Relaxed point defects in HfCuGe (Pnma)

Each is one defect in a periodic cell, named by the atoms that it adds and removes. Nearby atoms may have rearranged, and its site needn't be the most stable one. Unless it was free, the lattice is the bulk crystal's, which may come from another functional.

One Hf vacancy (Cu16Ge16Hf15), relaxed in r2SCAN:
47
Lattice="-6.4765 0 7.373 -6.4765 0 -7.373 6.4765 -7.89 0" pbc="T T T"
Ge -1.461 -6.904 -6.601
Hf -3.345 -4.957 -5.968
Hf -6.574 -1.002 -5.119
Ge -4.717 -2.973 -4.454
Ge 1.723 -6.904 -4.412
Cu -2.185 -6.904 -4.21
Cu -2.216 -2.984 -4.211
Cu -4.274 -4.932 -3.142
Cu -4.321 -1.002 -3.137
Ge -1.693 -4.968 -2.889
Ge -1.793 -0.986 -2.937
Ge -8.17 -0.949 -2.889
Hf -6.401 -2.991 -2.264
Hf 0.075 -2.927 -2.264
Hf -3.154 -6.904 -1.432
Hf 3.296 -6.904 -1.428
Hf -3.162 -2.961 -1.418
Ge -5.022 -4.943 -0.767
Ge 1.433 -4.93 -0.789
Ge -5.044 -0.988 -0.789
Cu -7.575 -4.939 -0.565
Cu -1.056 -4.934 -0.555
Cu -7.533 -0.984 -0.555
Cu -1.098 -0.979 -0.565
Cu 1.027 -6.904 0.49
Cu -5.376 -6.904 0.578
Cu -5.395 -2.96 0.555
Cu 1.081 -2.958 0.555
Ge -1.471 -6.904 0.768
Ge -7.952 -2.963 0.786
Ge -1.475 -2.954 0.786
Hf -3.329 -4.93 1.435
Hf -9.806 -0.987 1.435
Hf -3.345 -0.961 1.405
Hf -6.574 -4.915 2.254
Hf -0.105 -4.931 2.256
Hf -6.582 -0.987 2.256
Ge 1.748 -6.904 2.9
Ge -4.717 -2.944 2.919
Cu -2.194 -6.904 3.12
Cu -2.216 -2.933 3.162
Cu -4.321 -4.916 4.236
Cu -4.274 -0.985 4.231
Ge -1.793 -4.932 4.436
Hf 0.079 -6.904 5.107
Hf -3.162 -2.957 5.955
Ge -5.022 -0.975 6.606

One Cu vacancy (Cu15Ge16Hf16), relaxed in r2SCAN:
47
Lattice="-6.4765 0 7.373 -6.4765 0 -7.373 6.4765 -7.89 0" pbc="T T T"
Ge -1.457 -6.904 -6.622
Hf -3.327 -4.922 -5.946
Hf -6.539 -0.953 -5.156
Ge -4.685 -2.953 -4.435
Cu -2.167 -6.904 -4.255
Cu -2.127 -2.962 -4.26
Cu -4.335 -4.92 -3.097
Cu -4.33 -0.959 -3.123
Ge -1.78 -4.929 -2.947
Ge -8.257 -0.988 -2.947
Ge -1.787 -0.989 -2.923
Hf 0.083 -6.904 -2.275
Hf -6.386 -2.966 -2.251
Hf 0.09 -2.952 -2.251
Hf -3.174 -6.904 -1.439
Hf 3.308 -6.904 -1.431
Hf -3.168 -2.96 -1.432
Ge 1.447 -4.929 -0.753
Ge -5.03 -0.988 -0.753
Ge -5.037 -5.03 -0.674
Ge -11.514 -0.887 -0.674
Cu -7.55 -4.943 -0.558
Cu -1.087 -4.939 -0.58
Cu -7.563 -0.979 -0.58
Cu -1.073 -0.974 -0.558
Cu 1.072 -6.904 0.569
Cu -5.38 -2.98 0.556
Cu 1.097 -2.938 0.556
Ge -7.923 -2.957 0.741
Ge -1.446 -2.96 0.741
Ge -1.47 -6.904 0.754
Hf -3.308 -4.921 1.441
Hf -9.784 -0.996 1.441
Hf -3.327 -0.995 1.427
Hf -6.539 -4.965 2.217
Hf -0.078 -4.925 2.26
Hf -6.554 -0.993 2.26
Ge -4.708 -6.904 2.84
Ge 1.779 -6.904 2.947
Ge -4.685 -2.965 2.938
Cu -2.149 -6.904 3.132
Cu -2.127 -2.956 3.113
Cu -4.33 -4.959 4.25
Cu -4.335 -0.998 4.276
Ge -1.787 -4.928 4.45
Hf 0.088 -6.904 5.144
Hf -3.168 -2.958 5.941

One Ge vacancy (Cu16Ge15Hf16), relaxed in r2SCAN:
47
Lattice="-6.4765 0 7.373 -6.4765 0 -7.373 6.4765 -7.89 0" pbc="T T T"
Ge -1.417 -6.904 -6.616
Hf -3.313 -4.94 -5.952
Hf -6.532 -0.969 -5.129
Ge -4.669 -2.926 -4.41
Cu -2.116 -6.904 -4.262
Cu -2.134 -2.986 -4.238
Cu -4.304 -0.784 -3.249
Cu -4.325 -4.922 -3.114
Ge -1.789 -4.954 -2.913
Ge -8.266 -0.963 -2.913
Ge -1.792 -0.994 -2.935
Hf 0.156 -6.904 -2.384
Hf 0.09 -2.989 -2.255
Hf -6.387 -2.928 -2.255
Hf -3.179 -6.904 -1.376
Hf 3.341 -6.904 -1.403
Hf -3.157 -2.969 -1.415
Ge 1.47 -4.943 -0.796
Ge -5.006 -0.974 -0.796
Ge -5.054 -4.934 -0.741
Cu -1.063 -4.993 -0.55
Cu -7.583 -4.918 -0.575
Cu -1.107 -1 -0.575
Cu -7.539 -0.924 -0.55
Cu 1.05 -6.904 0.551
Cu 1.102 -2.984 0.576
Cu -5.375 -2.933 0.576
Cu -5.337 -6.904 0.657
Ge -1.448 -2.972 0.763
Ge -7.925 -2.945 0.763
Ge -1.503 -6.904 0.867
Hf -3.344 -4.919 1.441
Hf -9.82 -0.999 1.441
Hf -3.313 -0.978 1.421
Hf -6.532 -4.949 2.244
Hf -0.072 -4.926 2.281
Hf -6.549 -0.992 2.281
Ge 1.803 -6.904 2.936
Ge -4.669 -2.991 2.963
Cu -2.134 -2.932 3.135
Cu -2.399 -6.904 3.22
Cu -4.304 -5.133 4.124
Cu -4.325 -0.995 4.259
Ge -1.792 -4.923 4.438
Hf 0.091 -6.904 5.121
Hf -3.157 -2.948 5.958
Ge -5.054 -0.984 6.632
